Relaxed structures from a DFT study of O at the Σ13 (510)[001] symmetric tilt grain boundary in bcc Mo

They can include metastable forms and reference structures, such as a clean host or a free molecule. Learned potentials proposed many of the starting structures, and made any amorphous part.

A periodic cell (Mo126O), relaxed in r2SCAN with the first 18 atoms held:
127
Lattice="4.7262 8.0329 0 -4.7262 8.0329 0 0 0 26.3832" pbc="T T T"
Mo -3.151 6.823 0
Mo 0 6.823 0
Mo 3.151 6.823 0
Mo -3.151 9.971 0
Mo 0 9.97 0
Mo 3.151 9.97 0
Mo 0 3.778 1.269
Mo -1.575 11.81 1.269
Mo 1.575 11.81 1.269
Mo 0 0.577 1.606
Mo -1.575 8.61 1.606
Mo 1.575 8.61 1.606
Mo 0 0.577 24.777
Mo -1.575 8.61 24.777
Mo 1.575 8.61 24.777
Mo 0 3.778 25.114
Mo -1.575 11.81 25.114
Mo 1.575 11.81 25.114
Mo -1.576 5.624 2.179
Mo 1.575 5.624 2.179
Mo 0 13.657 2.179
Mo -3.151 10.479 2.967
Mo 0 10.478 2.968
Mo 3.149 10.478 2.967
Mo -3.151 7.39 3.436
Mo -0.002 7.389 3.438
Mo 3.148 7.39 3.436
Mo -0.002 4.321 4.159
Mo -1.578 12.356 4.157
Mo 1.574 12.356 4.157
Mo -0.002 1.196 4.72
Mo -1.576 9.228 4.72
Mo 1.572 9.227 4.72
Mo -1.577 6.147 5.316
Mo 1.572 6.148 5.317
Mo -0.002 14.179 5.307
Mo -1.58 3.053 5.975
Mo 1.571 3.053 5.976
Mo -0.005 11.085 5.972
Mo -3.154 7.983 6.552
Mo -0.004 7.986 6.561
Mo 3.147 7.984 6.552
Mo -0.004 4.901 7.193
Mo -1.577 12.933 7.188
Mo 1.569 12.932 7.188
Mo -0.005 1.807 7.803
Mo -1.577 9.834 7.812
Mo 1.566 9.834 7.812
Mo -1.605 6.73 8.419
Mo 1.594 6.731 8.419
Mo -0.005 14.767 8.416
Mo -1.576 3.632 9.014
Mo 1.563 3.633 9.014
Mo -0.007 11.672 8.999
Mo -3.178 8.604 9.596
Mo -0.006 8.564 9.624
Mo 3.168 8.605 9.598
Mo -0.011 5.426 10.23
Mo -3.157 5.5 10.223
Mo 3.139 5.503 10.223
Mo -1.564 10.364 10.932
Mo 1.544 10.365 10.931
Mo -0.009 2.308 10.97
O -0.007 7.184 11.307
Mo 0 15.461 11.537
Mo -1.855 7.88 11.78
Mo 1.848 7.869 11.776
Mo -0.015 12.237 11.923
Mo -1.622 4.12 11.957
Mo 1.592 4.126 11.955
Mo -3.163 6.139 13.19
Mo 3.169 6.138 13.192
Mo 0.003 6.199 13.158
Mo -3.223 9.384 13.431
Mo 3.221 9.381 13.424
Mo 0.002 9.476 13.548
Mo -1.534 4.388 14.467
Mo 1.566 4.386 14.471
Mo 0.017 12.394 14.463
Mo -1.561 7.534 14.839
Mo 1.577 7.532 14.839
Mo 0.008 15.554 14.832
Mo 0.011 2.501 15.476
Mo -1.561 10.544 15.464
Mo 1.586 10.543 15.463
Mo -3.136 5.641 16.193
Mo 3.153 5.641 16.194
Mo 0.009 5.659 16.188
Mo -3.143 8.716 16.696
Mo 0.007 8.724 16.704
Mo 3.157 8.716 16.695
Mo -1.567 3.746 17.39
Mo 1.581 3.746 17.391
Mo 0.007 11.785 17.395
Mo -1.568 6.865 17.963
Mo 1.581 6.865 17.964
Mo 0.006 14.894 17.963
Mo 0.005 1.895 18.567
Mo -1.571 9.935 18.565
Mo 1.581 9.935 18.564
Mo 0.005 4.996 19.201
Mo -1.569 13.029 19.208
Mo 1.58 13.029 19.207
Mo -3.146 8.073 19.816
Mo 0.005 8.073 19.82
Mo 3.157 8.074 19.817
Mo -1.57 3.124 20.416
Mo 1.581 3.124 20.416
Mo 0.006 11.157 20.418
Mo -1.572 6.214 21.074
Mo 1.58 6.214 21.073
Mo 0.004 14.246 21.075
Mo 0.005 1.249 21.663
Mo -1.572 9.283 21.663
Mo 1.58 9.283 21.662
Mo 0.004 4.374 22.226
Mo -1.572 12.405 22.228
Mo 1.58 12.405 22.228
Mo -3.148 7.425 22.943
Mo 0.003 7.425 22.946
Mo 3.154 7.425 22.943
Mo -3.149 10.506 23.416
Mo 0.002 10.507 23.416
Mo 3.153 10.507 23.416
Mo -1.574 5.636 24.203
Mo 1.578 5.636 24.202
Mo 0.002 13.67 24.204

A periodic cell (Mo126O), relaxed in r2SCAN with the first 18 atoms held:
127
Lattice="4.7262 8.0329 0 -4.7262 8.0329 0 0 0 26.3832" pbc="T T T"
Mo -3.151 6.823 0
Mo 0 6.823 0
Mo 3.151 6.823 0
Mo -3.151 9.971 0
Mo 0 9.97 0
Mo 3.151 9.97 0
Mo 0 3.778 1.269
Mo -1.575 11.81 1.269
Mo 1.575 11.81 1.269
Mo 0 0.577 1.606
Mo -1.575 8.61 1.606
Mo 1.575 8.61 1.606
Mo 0 0.577 24.777
Mo -1.575 8.61 24.777
Mo 1.575 8.61 24.777
Mo 0 3.778 25.114
Mo -1.575 11.81 25.114
Mo 1.575 11.81 25.114
Mo -1.575 5.632 2.191
Mo 1.576 5.627 2.201
Mo 0.001 13.665 2.192
Mo -3.151 10.5 2.982
Mo -0.001 10.499 2.973
Mo 3.151 10.5 2.973
Mo -3.15 7.415 3.445
Mo -0.001 7.415 3.449
Mo 3.151 7.415 3.448
Mo 0.004 4.354 4.174
Mo -1.58 12.386 4.174
Mo 1.575 12.387 4.167
Mo 0.001 1.224 4.728
Mo -1.578 9.258 4.728
Mo 1.575 9.271 4.726
Mo -1.574 6.179 5.325
Mo 1.575 6.205 5.316
Mo -0.002 14.211 5.325
Mo -1.573 3.103 5.982
Mo 1.573 3.063 5.992
Mo -0.006 11.135 5.982
Mo -3.152 8.018 6.587
Mo -0.01 8.053 6.569
Mo 3.158 8.053 6.568
Mo -0.008 4.936 7.202
Mo -1.572 12.971 7.202
Mo 1.573 12.998 7.194
Mo 1.571 9.973 7.843
Mo -0.016 1.812 7.858
Mo -1.567 9.845 7.858
Mo 1.574 7.134 8.423
Mo -1.583 6.803 8.451
Mo 0.004 14.836 8.451
O 1.575 5.186 8.655
Mo -1.583 3.659 9.033
Mo -0.001 11.693 9.033
Mo 1.568 3.3 9.175
Mo -3.153 8.528 9.782
Mo -0.012 8.665 9.767
Mo 3.157 8.665 9.767
Mo -3.154 5.52 10.216
Mo -0.011 5.561 10.225
Mo 3.153 5.562 10.225
Mo 1.57 10.42 11.041
Mo -0.015 2.338 11.095
Mo -1.571 10.371 11.094
Mo -1.572 7.395 11.596
Mo 1.576 7.442 11.607
Mo -0.002 15.428 11.597
Mo 1.568 4.239 11.942
Mo -1.579 4.252 11.923
Mo -0.013 12.286 11.922
Mo -3.149 6.063 13.209
Mo 0.007 6.069 13.203
Mo 3.146 6.068 13.203
Mo -0.003 9.219 13.195
Mo 3.154 9.217 13.2
Mo -3.15 9.212 13.251
Mo -1.558 4.222 14.461
Mo 1.584 4.232 14.465
Mo 0.001 12.254 14.46
Mo -1.568 7.426 14.811
Mo 1.58 7.432 14.812
Mo 0.002 15.458 14.811
Mo 0.007 2.377 15.4
Mo -1.569 10.411 15.399
Mo 1.582 10.417 15.393
Mo -3.146 5.546 16.174
Mo 0.005 5.55 16.177
Mo 3.156 5.55 16.177
Mo -3.146 8.631 16.659
Mo 0.004 8.635 16.655
Mo 3.155 8.635 16.655
Mo -1.572 3.666 17.369
Mo 1.579 3.667 17.372
Mo 0.004 11.699 17.369
Mo -1.572 6.791 17.941
Mo 1.579 6.79 17.941
Mo 0.004 14.824 17.941
Mo 0.003 1.834 18.53
Mo -1.573 9.867 18.53
Mo 1.579 9.868 18.529
Mo 0.003 4.933 19.188
Mo -1.573 12.966 19.189
Mo 1.578 12.965 19.188
Mo -3.147 8.017 19.794
Mo 0.003 8.019 19.794
Mo 3.154 8.018 19.794
Mo -1.572 3.071 20.399
Mo 1.579 3.07 20.399
Mo 0.003 11.104 20.399
Mo -1.572 6.169 21.059
Mo 1.579 6.17 21.06
Mo 0.003 14.203 21.059
Mo 0.002 1.212 21.647
Mo -1.573 9.246 21.646
Mo 1.577 9.246 21.646
Mo 0.003 4.338 22.216
Mo -1.573 12.371 22.216
Mo 1.578 12.371 22.216
Mo -3.148 7.404 22.933
Mo 0.002 7.403 22.933
Mo 3.153 7.404 22.933
Mo -3.149 10.487 23.41
Mo 0.002 10.487 23.41
Mo 3.152 10.487 23.41
Mo -1.574 5.629 24.194
Mo 1.577 5.629 24.194
Mo 0.001 13.662 24.194

A periodic cell (Mo126O), relaxed in r2SCAN with the first 18 atoms held:
127
Lattice="4.7262 8.0329 0 -4.7262 8.0329 0 0 0 26.3832" pbc="T T T"
Mo -3.151 6.823 0
Mo 0 6.823 0
Mo 3.151 6.823 0
Mo -3.151 9.971 0
Mo 0 9.97 0
Mo 3.151 9.97 0
Mo 0 3.778 1.269
Mo -1.575 11.81 1.269
Mo 1.575 11.81 1.269
Mo 0 0.577 1.606
Mo -1.575 8.61 1.606
Mo 1.575 8.61 1.606
Mo 0 0.577 24.777
Mo -1.575 8.61 24.777
Mo 1.575 8.61 24.777
Mo 0 3.778 25.114
Mo -1.575 11.81 25.114
Mo 1.575 11.81 25.114
Mo -1.576 5.635 2.183
Mo 1.575 5.636 2.183
Mo -0.001 13.668 2.182
Mo -3.151 10.503 2.971
Mo 0 10.502 2.97
Mo 3.15 10.503 2.97
Mo -3.151 7.421 3.446
Mo -0.001 7.42 3.444
Mo 3.151 7.421 3.445
Mo -0.001 4.366 4.159
Mo -1.576 12.398 4.159
Mo 1.575 12.397 4.161
Mo -0.002 1.244 4.727
Mo -1.574 9.276 4.727
Mo 1.575 9.277 4.73
Mo -1.576 6.203 5.316
Mo 1.575 6.206 5.312
Mo 0 14.237 5.315
Mo -1.578 3.111 5.975
Mo 1.574 3.111 5.973
Mo 0 11.145 5.974
Mo -3.152 8.059 6.575
Mo -0.001 8.065 6.577
Mo 3.149 8.064 6.577
Mo -0.002 4.984 7.181
Mo -1.576 13.016 7.181
Mo 1.574 13.011 7.184
Mo -0.007 1.89 7.836
Mo -1.573 9.922 7.836
Mo 1.573 9.913 7.847
Mo -1.583 6.849 8.422
Mo 1.573 6.85 8.419
Mo 0.005 14.882 8.421
Mo -1.583 3.716 8.997
Mo 1.573 3.719 8.988
Mo 0.003 11.748 8.996
Mo -3.153 8.658 9.658
Mo -0.006 8.693 9.724
Mo 3.152 8.694 9.725
Mo -3.154 5.606 10.203
Mo -0.027 5.648 10.173
Mo 3.172 5.65 10.172
Mo 0.018 2.439 10.963
Mo -1.6 10.47 10.961
Mo 1.572 10.486 10.971
Mo -1.582 7.499 11.593
Mo 1.576 7.555 11.6
Mo 0.007 15.531 11.592
Mo 1.573 4.569 11.811
Mo -1.574 4.281 11.903
Mo -0.013 12.315 11.901
O -3.154 10.68 12.335
Mo -3.149 6.069 13.199
Mo -0.01 6.107 13.199
Mo 3.163 6.107 13.198
Mo 0.018 9.262 13.209
Mo 3.134 9.261 13.211
Mo -3.149 9.125 13.563
Mo 0.006 12.246 14.448
Mo -1.567 4.214 14.451
Mo 1.58 4.218 14.455
Mo 1.58 7.44 14.807
Mo -1.56 7.394 14.853
Mo -0.008 15.426 14.853
Mo 1.58 10.407 15.411
Mo -0.002 2.359 15.454
Mo -1.565 10.392 15.453
Mo -3.147 5.522 16.182
Mo 0.018 5.515 16.163
Mo 3.14 5.513 16.162
Mo -3.148 8.601 16.703
Mo 0.01 8.611 16.678
Mo 3.147 8.611 16.678
Mo -1.571 3.649 17.377
Mo 1.579 3.649 17.38
Mo 0.002 11.682 17.377
Mo 1.578 6.771 17.946
Mo -1.57 6.768 17.957
Mo 0.001 14.8 17.957
Mo 1.578 9.851 18.545
Mo 0 1.815 18.552
Mo -1.571 9.848 18.552
Mo 0.003 4.917 19.194
Mo 1.578 12.948 19.193
Mo -1.573 12.95 19.193
Mo -3.149 7.997 19.812
Mo 0.004 8.002 19.805
Mo 3.152 8.003 19.805
Mo -1.573 3.06 20.408
Mo 1.578 3.057 20.407
Mo 0.003 11.092 20.408
Mo -1.572 6.157 21.07
Mo 1.578 6.158 21.067
Mo 0.002 14.19 21.07
Mo 0.002 1.202 21.657
Mo -1.572 9.235 21.657
Mo 1.578 9.235 21.654
Mo 0.003 4.33 22.222
Mo -1.573 12.362 22.222
Mo 1.577 12.363 22.22
Mo -3.149 7.396 22.94
Mo 0.002 7.397 22.94
Mo 3.152 7.397 22.94
Mo -3.149 10.482 23.414
Mo 0.002 10.481 23.413
Mo 3.153 10.482 23.413
Mo -1.575 5.626 24.201
Mo 1.577 5.626 24.199
Mo 0.002 13.658 24.199

A slab (Mo126O), relaxed in r2SCAN with the first 18 atoms held:
127
Lattice="4.7262 8.0329 0 -4.7262 8.0329 0 0 0 38.15" pbc="T T F"
Mo -0.001 0.581 16.855
Mo -1.576 8.614 16.855
Mo 1.574 8.614 16.855
Mo -0.001 3.778 17.191
Mo -1.576 11.811 17.191
Mo 1.574 11.811 17.191
Mo -3.152 6.834 18.464
Mo -0.001 6.834 18.464
Mo 3.15 6.834 18.464
Mo -3.152 9.975 18.459
Mo -0.001 9.975 18.459
Mo 3.15 9.975 18.459
Mo -0.001 3.777 19.731
Mo -1.576 11.81 19.731
Mo 1.574 11.81 19.731
Mo -0.001 0.579 20.065
Mo -1.576 8.612 20.065
Mo 1.574 8.612 20.065
Mo -1.577 4.218 6.505
Mo 1.574 4.218 6.505
Mo -0.001 12.251 6.505
Mo -1.576 7.395 7.107
Mo 1.574 7.394 7.107
Mo -0.002 15.428 7.107
Mo -0.001 2.526 7.527
Mo -1.577 10.559 7.527
Mo 1.574 10.559 7.526
Mo -3.152 5.577 8.118
Mo -0.001 5.577 8.118
Mo 3.15 5.577 8.118
Mo -3.152 8.632 8.733
Mo -0.001 8.632 8.733
Mo 3.15 8.632 8.733
Mo -1.577 3.689 9.406
Mo 1.574 3.689 9.406
Mo -0.001 11.722 9.406
Mo -1.577 6.793 10.054
Mo 1.574 6.793 10.054
Mo -0.001 14.826 10.054
Mo -0.001 1.839 10.616
Mo -1.576 9.872 10.616
Mo 1.574 9.872 10.616
Mo -0.001 4.946 11.225
Mo -1.577 12.979 11.225
Mo 1.574 12.979 11.225
Mo -3.152 8.027 11.87
Mo -0.001 8.027 11.87
Mo 3.15 8.027 11.87
Mo -1.576 3.086 12.464
Mo 1.574 3.086 12.463
Mo -0.001 11.119 12.463
Mo -1.576 6.179 13.14
Mo 1.574 6.179 13.14
Mo -0.001 14.212 13.14
Mo -0.001 1.227 13.718
Mo -1.577 9.26 13.718
Mo 1.574 9.259 13.718
Mo -0.001 4.348 14.279
Mo -1.577 12.382 14.279
Mo 1.574 12.381 14.279
Mo -3.152 7.411 15.007
Mo -0.001 7.411 15.007
Mo 3.15 7.411 15.007
Mo -3.152 10.495 15.478
Mo -0.001 10.495 15.478
Mo 3.15 10.495 15.478
Mo -1.576 5.631 16.269
Mo 1.574 5.631 16.269
Mo -0.001 13.664 16.268
Mo -1.576 5.63 20.655
Mo 1.575 5.629 20.658
Mo -0.001 13.663 20.655
Mo -3.151 10.499 21.437
Mo -0.001 10.497 21.438
Mo 3.151 10.497 21.438
Mo -3.151 7.411 21.911
Mo 0 7.41 21.91
Mo 3.15 7.41 21.91
Mo 0.001 4.349 22.641
Mo -1.576 12.382 22.641
Mo 1.575 12.381 22.64
Mo -0.001 1.228 23.196
Mo -1.575 9.26 23.197
Mo 1.575 9.26 23.2
Mo -1.575 6.182 23.793
Mo 1.576 6.183 23.798
Mo 0 14.215 23.793
Mo -1.574 3.097 24.464
Mo 1.576 3.097 24.464
Mo 0 11.13 24.464
Mo -3.15 8.028 25.038
Mo 0.001 8.027 25.034
Mo 3.151 8.027 25.034
Mo 0.001 4.95 25.688
Mo -1.575 12.982 25.688
Mo 1.576 12.982 25.683
Mo 0 1.86 26.299
Mo -1.574 9.893 26.299
Mo 1.576 9.891 26.301
Mo -1.576 6.8 26.903
Mo 1.576 6.796 26.922
Mo 0.002 14.833 26.903
Mo -1.578 3.705 27.544
Mo 0.005 11.738 27.544
Mo 1.576 3.705 27.553
Mo -3.15 8.643 28.106
Mo 0 8.654 28.097
Mo 3.153 8.654 28.097
Mo -3.15 5.546 28.751
Mo -0.001 5.547 28.774
Mo 3.154 5.547 28.774
Mo -0.008 2.461 29.436
Mo -1.565 10.494 29.436
Mo 1.577 10.485 29.431
Mo 1.577 7.434 30.029
Mo -1.582 7.457 30.017
Mo 0.009 15.49 30.017
Mo 1.577 4.321 30.616
Mo -1.571 4.425 30.617
Mo -0.001 12.458 30.617
Mo -0.006 9.216 31.053
Mo 3.159 9.216 31.053
Mo -3.149 9.255 31.053
Mo -3.149 6.166 31.644
Mo 0.03 6.067 31.726
Mo 3.124 6.066 31.726
O 1.577 5.189 32.625

A slab (Mo126O), relaxed in r2SCAN with the first 18 atoms held:
127
Lattice="4.7262 8.0329 0 -4.7262 8.0329 0 0 0 38.15" pbc="T T F"
Mo -0.001 0.581 16.855
Mo -1.576 8.614 16.855
Mo 1.574 8.614 16.855
Mo -0.001 3.778 17.191
Mo -1.576 11.811 17.191
Mo 1.574 11.811 17.191
Mo -3.152 6.834 18.464
Mo -0.001 6.834 18.464
Mo 3.15 6.834 18.464
Mo -3.152 9.975 18.459
Mo -0.001 9.975 18.459
Mo 3.15 9.975 18.459
Mo -0.001 3.777 19.731
Mo -1.576 11.81 19.731
Mo 1.574 11.81 19.731
Mo -0.001 0.579 20.065
Mo -1.576 8.612 20.065
Mo 1.574 8.612 20.065
Mo -1.577 4.22 6.505
Mo 1.574 4.221 6.505
Mo -0.002 12.253 6.505
Mo -1.576 7.398 7.108
Mo 1.574 7.395 7.108
Mo -0.002 15.43 7.108
Mo -0.002 2.528 7.527
Mo -1.577 10.561 7.527
Mo 1.574 10.562 7.527
Mo -3.152 5.579 8.118
Mo -0.002 5.579 8.119
Mo 3.149 5.579 8.119
Mo -3.152 8.634 8.734
Mo -0.001 8.634 8.734
Mo 3.149 8.634 8.734
Mo -1.577 3.691 9.407
Mo 1.574 3.691 9.407
Mo -0.001 11.724 9.407
Mo -1.577 6.795 10.054
Mo 1.574 6.795 10.054
Mo -0.001 14.828 10.054
Mo -0.001 1.841 10.616
Mo -1.577 9.873 10.616
Mo 1.574 9.873 10.616
Mo -0.001 4.948 11.226
Mo -1.577 12.98 11.226
Mo 1.574 12.98 11.226
Mo -3.152 8.029 11.87
Mo -0.001 8.029 11.87
Mo 3.15 8.029 11.87
Mo -1.577 3.088 12.464
Mo 1.574 3.088 12.464
Mo -0.001 11.121 12.464
Mo -1.577 6.181 13.14
Mo 1.574 6.181 13.14
Mo -0.001 14.214 13.14
Mo -0.001 1.228 13.719
Mo -1.577 9.261 13.719
Mo 1.574 9.261 13.719
Mo -0.001 4.349 14.279
Mo -1.577 12.382 14.279
Mo 1.574 12.383 14.28
Mo -3.152 7.412 15.007
Mo -0.001 7.412 15.007
Mo 3.149 7.412 15.007
Mo -3.152 10.495 15.479
Mo -0.001 10.495 15.478
Mo 3.15 10.495 15.478
Mo -1.576 5.632 16.269
Mo 1.574 5.632 16.269
Mo -0.001 13.665 16.268
Mo -1.579 5.629 20.655
Mo 1.571 5.629 20.656
Mo -0.004 13.662 20.656
Mo -3.157 10.497 21.436
Mo -0.007 10.497 21.437
Mo 3.145 10.497 21.437
Mo -3.157 7.409 21.909
Mo -0.007 7.409 21.908
Mo 3.144 7.409 21.908
Mo -0.01 4.346 22.64
Mo -1.586 12.379 22.641
Mo 1.565 12.379 22.639
Mo -0.01 1.224 23.196
Mo -1.586 9.257 23.196
Mo 1.565 9.257 23.2
Mo -1.588 6.18 23.795
Mo 1.563 6.18 23.794
Mo -0.012 14.213 23.795
Mo -1.589 3.093 24.463
Mo 1.561 3.095 24.461
Mo -0.015 11.126 24.463
Mo -3.165 8.025 25.035
Mo -0.014 8.023 25.03
Mo 3.136 8.023 25.03
Mo -0.018 4.945 25.686
Mo -1.591 12.978 25.686
Mo 1.559 12.979 25.684
Mo -0.017 1.855 26.3
Mo -1.594 9.887 26.3
Mo 1.558 9.886 26.303
Mo -1.595 6.795 26.917
Mo 1.557 6.794 26.911
Mo -0.018 14.828 26.917
Mo -1.602 3.702 27.542
Mo 1.555 3.704 27.542
Mo -0.014 11.735 27.542
Mo -3.171 8.641 28.098
Mo -0.024 8.647 28.087
Mo 3.134 8.646 28.087
Mo -3.172 5.539 28.756
Mo -0.032 5.542 28.768
Mo 3.14 5.542 28.768
Mo -0.043 2.438 29.429
Mo -1.578 10.472 29.429
Mo 1.553 10.485 29.441
Mo -1.606 7.431 30.033
Mo 1.553 7.436 29.991
Mo -0.016 15.463 30.034
Mo 1.552 4.326 30.547
Mo -1.594 4.398 30.631
Mo -0.029 12.431 30.63
Mo -0.049 9.203 31.043
Mo 3.15 9.206 31.042
Mo -3.173 9.305 31.043
Mo -3.174 6.09 31.651
Mo 0.105 6.121 31.761
Mo 2.997 6.119 31.76
O 1.551 6.08 33.036

A slab (Mo126O), relaxed in r2SCAN with the first 18 atoms held:
127
Lattice="4.7262 8.0329 0 -4.7262 8.0329 0 0 0 38.15" pbc="T T F"
Mo -0.001 0.581 16.855
Mo -1.576 8.614 16.855
Mo 1.574 8.614 16.855
Mo -0.001 3.778 17.191
Mo -1.576 11.811 17.191
Mo 1.574 11.811 17.191
Mo -3.152 6.834 18.464
Mo -0.001 6.834 18.464
Mo 3.15 6.834 18.464
Mo -3.152 9.975 18.459
Mo -0.001 9.975 18.459
Mo 3.15 9.975 18.459
Mo -0.001 3.777 19.731
Mo -1.576 11.81 19.731
Mo 1.574 11.81 19.731
Mo -0.001 0.579 20.065
Mo -1.576 8.612 20.065
Mo 1.574 8.612 20.065
Mo -1.576 4.217 6.505
Mo 1.575 4.217 6.505
Mo -0.001 12.25 6.505
Mo -1.576 7.394 7.107
Mo 1.574 7.393 7.107
Mo -0.001 15.427 7.108
Mo -0.001 2.525 7.527
Mo -1.576 10.558 7.527
Mo 1.575 10.558 7.527
Mo -3.152 5.576 8.118
Mo -0.001 5.576 8.118
Mo 3.15 5.576 8.118
Mo -3.152 8.631 8.733
Mo -0.001 8.631 8.733
Mo 3.15 8.631 8.733
Mo -1.576 3.689 9.406
Mo 1.575 3.689 9.406
Mo -0.001 11.722 9.406
Mo -1.576 6.793 10.054
Mo 1.575 6.793 10.054
Mo -0.001 14.825 10.054
Mo -0.001 1.838 10.616
Mo -1.576 9.871 10.616
Mo 1.574 9.871 10.616
Mo -0.001 4.945 11.225
Mo -1.576 12.978 11.225
Mo 1.574 12.978 11.225
Mo -3.152 8.027 11.87
Mo -0.001 8.027 11.87
Mo 3.15 8.027 11.87
Mo -1.576 3.086 12.463
Mo 1.574 3.086 12.463
Mo -0.001 11.119 12.463
Mo -1.576 6.179 13.14
Mo 1.574 6.179 13.14
Mo -0.001 14.212 13.14
Mo -0.001 1.227 13.719
Mo -1.576 9.259 13.719
Mo 1.574 9.259 13.719
Mo -0.001 4.348 14.279
Mo -1.576 12.382 14.279
Mo 1.574 12.382 14.279
Mo -3.152 7.411 15.007
Mo -0.001 7.411 15.007
Mo 3.15 7.411 15.007
Mo -3.152 10.495 15.478
Mo -0.001 10.495 15.478
Mo 3.15 10.495 15.478
Mo -1.576 5.632 16.269
Mo 1.575 5.632 16.269
Mo -0.001 13.665 16.269
Mo -1.576 5.63 20.657
Mo 1.574 5.63 20.657
Mo -0.001 13.663 20.656
Mo -3.151 10.498 21.435
Mo -0.001 10.498 21.438
Mo 3.15 10.498 21.435
Mo -3.152 7.411 21.911
Mo -0.001 7.411 21.909
Mo 3.15 7.411 21.911
Mo -0.001 4.35 22.641
Mo -1.577 12.382 22.64
Mo 1.575 12.382 22.64
Mo -0.001 1.228 23.199
Mo -1.577 9.261 23.197
Mo 1.575 9.261 23.197
Mo -1.578 6.186 23.796
Mo 1.576 6.186 23.796
Mo -0.001 14.22 23.794
Mo -1.575 3.095 24.461
Mo 1.573 3.095 24.461
Mo -0.001 11.131 24.468
Mo -3.152 8.033 25.044
Mo -0.001 8.033 25.037
Mo 3.151 8.033 25.044
Mo -0.001 4.95 25.676
Mo -1.575 12.985 25.677
Mo 1.573 12.985 25.677
Mo -0.001 1.852 26.3
Mo -1.576 9.889 26.3
Mo 1.574 9.889 26.3
Mo -1.574 6.806 26.918
Mo 1.572 6.806 26.918
Mo -0.001 14.83 26.912
Mo -1.583 3.705 27.53
Mo 1.582 3.705 27.53
Mo -0.001 11.731 27.543
Mo -3.143 8.654 28.137
Mo -0.001 8.653 28.121
Mo 3.142 8.654 28.137
Mo -3.136 5.538 28.732
Mo -0.001 5.544 28.725
Mo 3.135 5.538 28.732
Mo -0.001 2.465 29.385
Mo -1.559 10.489 29.438
Mo 1.558 10.489 29.438
Mo -1.571 7.427 30.046
Mo 1.57 7.427 30.046
Mo 0 15.425 29.995
Mo -1.588 4.363 30.607
Mo 1.587 4.363 30.607
Mo 0 12.425 30.635
Mo 0 9.29 31.046
Mo -3.318 9.292 31.208
Mo 3.316 9.292 31.207
Mo -3.133 6.075 31.623
Mo 0 6.069 31.621
Mo 3.132 6.075 31.624
O 0 1.416 32.506

A slab (Mo126O), relaxed in r2SCAN with the first 18 atoms held:
127
Lattice="4.7262 8.0329 0 -4.7262 8.0329 0 0 0 38.15" pbc="T T F"
Mo -0.001 0.581 16.855
Mo -1.576 8.614 16.855
Mo 1.574 8.614 16.855
Mo -0.001 3.778 17.191
Mo -1.576 11.811 17.191
Mo 1.574 11.811 17.191
Mo -3.152 6.834 18.464
Mo -0.001 6.834 18.464
Mo 3.15 6.834 18.464
Mo -3.152 9.975 18.459
Mo -0.001 9.975 18.459
Mo 3.15 9.975 18.459
Mo -0.001 3.777 19.731
Mo -1.576 11.81 19.731
Mo 1.574 11.81 19.731
Mo -0.001 0.579 20.065
Mo -1.576 8.612 20.065
Mo 1.574 8.612 20.065
Mo -1.576 4.218 6.505
Mo 1.574 4.218 6.505
Mo -0.001 12.251 6.505
Mo -1.576 7.395 7.107
Mo 1.575 7.394 7.107
Mo -0.002 15.428 7.107
Mo -0.001 2.526 7.527
Mo -1.576 10.559 7.527
Mo 1.574 10.559 7.526
Mo -3.152 5.577 8.118
Mo -0.001 5.577 8.118
Mo 3.15 5.577 8.118
Mo -3.152 8.632 8.733
Mo -0.001 8.632 8.733
Mo 3.15 8.632 8.733
Mo -1.576 3.69 9.406
Mo 1.574 3.69 9.406
Mo -0.001 11.722 9.406
Mo -1.576 6.793 10.054
Mo 1.574 6.793 10.054
Mo -0.001 14.826 10.054
Mo -0.001 1.839 10.616
Mo -1.576 9.872 10.616
Mo 1.574 9.872 10.616
Mo -0.001 4.946 11.225
Mo -1.576 12.979 11.225
Mo 1.574 12.979 11.225
Mo -3.152 8.028 11.87
Mo -0.001 8.028 11.87
Mo 3.15 8.028 11.87
Mo -1.576 3.087 12.463
Mo 1.574 3.087 12.463
Mo -0.001 11.12 12.463
Mo -1.576 6.179 13.14
Mo 1.574 6.179 13.14
Mo -0.001 14.213 13.14
Mo -0.001 1.227 13.719
Mo -1.576 9.26 13.718
Mo 1.574 9.26 13.718
Mo -0.001 4.349 14.279
Mo -1.577 12.382 14.279
Mo 1.575 12.382 14.279
Mo -3.152 7.412 15.007
Mo -0.001 7.411 15.007
Mo 3.15 7.412 15.007
Mo -3.152 10.495 15.478
Mo -0.001 10.495 15.478
Mo 3.15 10.495 15.478
Mo -1.576 5.632 16.268
Mo 1.574 5.631 16.268
Mo -0.001 13.664 16.268
Mo -1.577 5.629 20.657
Mo 1.574 5.63 20.657
Mo -0.001 13.664 20.654
Mo -3.152 10.498 21.438
Mo -0.002 10.498 21.435
Mo 3.149 10.498 21.438
Mo -3.152 7.41 21.909
Mo -0.002 7.411 21.911
Mo 3.149 7.41 21.909
Mo -0.002 4.349 22.64
Mo -1.578 12.38 22.641
Mo 1.574 12.38 22.641
Mo -0.002 1.227 23.194
Mo -1.577 9.258 23.198
Mo 1.573 9.258 23.198
Mo -1.576 6.184 23.796
Mo 1.572 6.184 23.796
Mo -0.002 14.216 23.794
Mo -1.58 3.095 24.465
Mo 1.575 3.095 24.465
Mo -0.002 11.127 24.461
Mo -3.152 8.027 25.032
Mo -0.002 8.031 25.046
Mo 3.148 8.027 25.032
Mo -0.003 4.952 25.686
Mo -1.579 12.979 25.68
Mo 1.574 12.979 25.68
Mo -0.003 1.859 26.302
Mo -1.578 9.886 26.299
Mo 1.573 9.886 26.299
Mo -1.579 6.797 26.915
Mo 1.573 6.797 26.915
Mo -0.003 14.83 26.912
Mo -1.576 3.703 27.539
Mo 1.57 3.703 27.539
Mo -0.003 11.726 27.546
Mo -3.16 8.651 28.094
Mo -0.003 8.656 28.137
Mo 3.154 8.651 28.094
Mo -3.165 5.536 28.732
Mo 3.159 5.536 28.732
Mo -0.003 5.538 28.779
Mo -1.59 10.492 29.423
Mo 1.584 10.492 29.423
Mo -0.003 2.436 29.461
Mo -1.6 7.42 29.986
Mo 1.594 7.42 29.986
Mo -0.003 15.445 30.044
Mo -1.583 4.381 30.613
Mo 1.576 4.381 30.613
Mo -0.003 12.392 30.631
Mo -3.119 9.281 31.032
Mo 3.112 9.281 31.032
Mo -0.004 9.113 31.262
Mo -3.155 6.03 31.642
Mo 3.148 6.03 31.642
Mo -0.004 6.333 31.73
O -0.004 7.986 32.786
